Relaxed structures: R-3c AlF3(10-11) on P3121 AlPO4(0001)

2 cells of AlF3(10-11) on 2 of AlPO4(0001), with [01-1-1] along [2-1-10]; the film is strained by +2.0% and −3.4% in the plane and +1.2% along its normal. The learned potential PET-MAD placed the film on the substrate, for up to three pairs of terminations. DFT then relaxed up to 6 Å on each side of the interface, with the rest of the substrate held and the rest of the film rigid, and the same atoms of each slab alone.

The interface (32 Al, 60 F, 48 O and 12 P atoms), relaxed in r2SCAN+rVV10:
152
Lattice="-2.446 4.2365 0 -7.3379 -4.2365 0 0 0 56" pbc="T T F"
O -7.253 0.199 7.051
O -1.966 0.262 7.308
O -8.403 -1.627 8.433
O -3.708 -1.406 8.403
P -7.622 -0.267 8.374
Al -0.705 0.899 8.393
P -2.92 -0.179 8.464
O -6.313 -3.398 9.002
O -3.616 1.078 9.009
O -6.567 -0.412 9.497
O -1.594 -0.312 9.541
Al -6.031 -1.939 10.184
Al -3.649 2.307 10.228
O -4.549 -1.753 11.017
O -2.12 2.515 11.025
O -7.143 -2.449 11.457
O -4.676 1.803 11.53
P -6.07 1.966 12.109
P -1.183 1.973 12.097
O -6.548 0.618 12.632
O -1.656 0.618 12.632
O -8.492 -1.275 13.265
O -3.6 -1.275 13.265
Al -7.527 0 13.934
Al -2.635 0 13.934
O -6.046 -2.962 14.603
O -3.6 1.275 14.603
O -6.548 -0.618 15.237
O -1.656 -0.618 15.237
P -6.019 -1.952 15.748
P -3.573 2.284 15.748
O -4.599 -1.743 16.259
O -2.153 2.494 16.259
O -6.88 -2.48 16.893
O -4.434 1.756 16.893
Al -6.021 1.955 17.562
Al -1.129 1.955 17.562
O -6.642 0.482 18.231
O -1.75 0.481 18.231
O -8.421 -1.125 18.864
O -3.529 -1.125 18.864
P -7.529 0 19.376
P -2.638 0 19.376
O -5.975 -3.111 19.887
O -3.529 1.125 19.887
O -6.642 -0.482 20.52
O -1.75 -0.481 20.52
Al -6.021 -1.955 21.189
Al -3.575 2.282 21.189
O -4.434 -1.756 21.859
O -1.988 2.48 21.859
O -7.045 -2.494 22.492
O -4.599 1.743 22.492
P -8.424 -2.149 23.018
P -6.013 2.034 23.043
O -1.586 0.811 23.692
O -6.526 0.798 23.76
O -8.402 -1.005 24.007
O -3.548 -1.03 24.033
Al -2.767 0.271 24.813
Al -7.657 0.166 25.055
O -5.902 -2.525 25.552
O -3.484 1.675 25.587
O -1.853 -0.321 26.246
O -6.527 -0.268 26.349
O -9.128 -0.809 26.446
P -3.14 2.861 26.491
P -5.693 -1.498 26.651
O -4.22 -1.004 26.703
Al -2.874 -0.864 27.794
O -6.02 -2.112 28.016
O -3.728 2.474 27.953
F -2.4 0.522 28.696
F -3.767 -1.609 29.116
F -8.726 -1.33 29.158
Al -5.434 -2.243 29.642
Al -2.772 2.059 29.606
F -6.832 -3.119 30.235
F -4.321 1.151 30.187
F -5.822 -0.81 30.522
F -3.466 3.393 30.589
F -6.872 1.291 30.923
F -1.958 1.385 31.073
Al -0.491 0.523 31.609
Al -5.331 0.559 31.566
F -8.829 -0.353 32.228
F -3.924 -0.347 32.211
F -7.307 -2.317 32.605
F -4.895 1.947 32.567
F -6.359 -0.045 32.936
F -1.465 -0.055 33.008
Al -7.802 -0.916 33.591
Al -2.915 -0.911 33.604
F -4.349 -1.801 34.216
F -1.897 2.43 34.22
F -8.307 0.479 34.6
F -3.416 0.479 34.6
F -6.792 -1.485 34.975
F -4.346 2.752 34.975
Al -5.354 -2.377 35.595
Al -2.908 1.859 35.595
F -6.362 0.969 36.218
F -1.47 0.969 36.218
F -4.838 -0.996 36.583
F -2.392 3.24 36.583
F -6.365 -2.963 36.97
F -3.919 1.274 36.97
Al -5.355 0.371 37.589
Al -0.463 0.371 37.589
F -6.797 -0.528 38.203
F -1.905 -0.528 38.203
F -8.307 -2.491 38.589
F -5.861 1.746 38.589
F -9.238 -0.218 38.964
F -4.346 -0.218 38.964
Al -7.8 -1.11 39.583
Al -2.908 -1.11 39.583
F -6.362 -2.001 40.206
F -3.916 2.236 40.206
F -7.284 0.271 40.572
F -2.392 0.271 40.572
F -3.919 -1.696 40.958
F -1.473 2.541 40.958
Al -5.355 -2.598 41.577
Al -2.909 1.638 41.577
F -6.797 -3.497 42.191
F -4.351 0.739 42.191
F -5.861 -1.224 42.577
F -3.416 3.013 42.577
F -6.792 1.049 42.952
F -1.9 1.049 42.952
Al -5.354 0.191 43.58
Al -0.456 0.158 43.563
F -8.793 -0.77 44.148
F -3.934 -0.684 44.231
F -7.229 -2.709 44.581
F -4.946 1.596 44.613
F -6.36 -0.434 44.96
F -1.423 -0.431 44.957
Al -7.806 -1.324 45.525
Al -2.911 -1.19 45.637
F -1.789 1.964 46.186
F -4.37 -2.08 46.32
F -8.299 0.133 46.433
F -3.383 0.228 46.542
F -4.454 2.367 47.011
F -6.848 -1.787 47.062
Al -5.493 -2.765 47.436
Al -2.893 1.792 47.636
F -2.393 3.296 48.225
F -2.7 0.742 48.893
F -7.348 1.266 48.93

The strained slab of R-3c AlF3(10-11) alone (20 Al and 60 F atoms), relaxed in r2SCAN+rVV10:
80
Lattice="-2.446 4.2365 0 -7.3379 -4.2365 0 0 0 34.56" pbc="T T F"
F -4.983 -2.408 6.925
F -2.635 1.101 7.155
F -8.672 -1.089 8.119
Al -2.654 2.117 8.446
Al -5.499 -2.338 8.453
F -6.954 -3.017 8.998
F -4.282 1.256 9.002
F -5.721 -0.787 9.171
F -3.492 3.453 9.335
F -6.766 1.395 9.609
F -1.97 1.423 9.929
Al -5.268 0.579 10.28
Al -0.515 0.524 10.407
F -8.818 -0.32 10.971
F -3.903 -0.349 10.97
F -7.289 -2.32 11.391
F -4.876 1.923 11.373
F -6.367 -0.043 11.611
F -1.439 -0.071 11.806
Al -7.787 -0.9 12.34
Al -2.908 -0.915 12.367
F -4.344 -1.794 12.976
F -1.883 2.448 12.977
F -8.296 0.487 13.357
F -3.405 0.487 13.357
F -6.781 -1.477 13.731
F -4.335 2.76 13.731
Al -5.343 -2.369 14.351
Al -2.897 1.867 14.351
F -6.351 0.976 14.974
F -1.459 0.977 14.974
F -4.827 -0.988 15.339
F -2.381 3.248 15.339
F -6.354 -2.955 15.726
F -3.908 1.282 15.726
Al -5.344 0.379 16.345
Al -0.452 0.379 16.345
F -6.786 -0.52 16.959
F -1.894 -0.52 16.959
F -8.296 -2.483 17.345
F -5.85 1.754 17.345
F -9.227 -0.21 17.72
F -4.335 -0.21 17.72
Al -7.789 -1.102 18.339
Al -2.897 -1.102 18.339
F -6.351 -1.993 18.962
F -3.905 2.243 18.962
F -7.273 0.279 19.328
F -2.381 0.279 19.328
F -8.8 -1.688 19.714
F -3.908 -1.688 19.714
Al -5.344 -2.59 20.333
Al -2.898 1.646 20.333
F -6.786 -3.489 20.948
F -4.34 0.747 20.948
F -5.85 -1.216 21.334
F -3.405 3.021 21.334
F -6.781 1.057 21.708
F -1.889 1.057 21.708
Al -5.343 0.199 22.337
Al -0.445 0.166 22.319
F -8.782 -0.762 22.904
F -3.923 -0.676 22.987
F -7.218 -2.701 23.337
F -4.935 1.604 23.37
F -6.349 -0.426 23.716
F -1.412 -0.423 23.713
Al -7.795 -1.316 24.281
Al -2.9 -1.182 24.393
F -1.778 1.972 24.942
F -4.359 -2.072 25.076
F -8.288 0.141 25.189
F -3.372 0.235 25.298
F -6.837 -1.779 25.818
F -4.442 2.375 25.768
Al -5.482 -2.757 26.192
Al -2.882 1.8 26.392
F -2.382 3.304 26.982
F -2.689 0.75 27.649
F -7.337 1.274 27.686
